Relaxed crystal structures

Ag3CoF6 (C2/m), relaxed in r2SCAN+U:
{"group": "C2/m", "cell": {"a": 9.769, "b": 5.557, "c": 6.19, "beta": 126.94}, "sites": [["Ag", "2a", 0, 0, 0], ["Ag", "4i", 0.2993, 0, 0.8119], ["Co", "2d", 0, 0.5, 0.5], ["F", "4i", 0.2751, 0, 0.4231], ["F", "8j", 0.0766, 0.2584, 0.7686]]}

BiCoF6 (P-1), relaxed in HSE06:
{"group": "P-1", "cell": {"a": 5.679, "b": 5.636, "c": 5.801, "alpha": 61.48, "beta": 61.43, "gamma": 60.55}, "sites": [["Bi", "1a", 0, 0, 0], ["Co", "1h", 0.5, 0.5, 0.5], ["F", "2i", 0.1872, 0.3532, 0.7286], ["F", "2i", 0.274, 0.8132, 0.2667], ["F", "2i", 0.3567, 0.7215, 0.7267]]}

CoSbF6 (R-3), relaxed in r2SCAN+U:
{"group": "R-3", "cell": {"a": 5.294, "c": 28.683}, "sites": [["Sb", "3a", 0, 0, 0], ["Sb", "3b", 0, 0, 0.5], ["Co", "6c", 0, 0, 0.2454], ["F", "18f", 0.6801, 0.95, 0.9629], ["F", "18f", 0.6681, 0.98, 0.452]]}

BiCoF6 (P2/c), relaxed in r2SCAN+U:
{"group": "P2/c", "cell": {"a": 4.942, "b": 4.922, "c": 8.421, "beta": 90.7}, "sites": [["Co", "2a", 0, 0, 0], ["Bi", "2f", 0.5, 0.518, 0.25], ["F", "4g", 0.2908, 0.7137, 0.0117], ["F", "4g", 0.1839, 0.2119, 0.1438], ["F", "4g", 0.787, 0.8108, 0.1585]]}
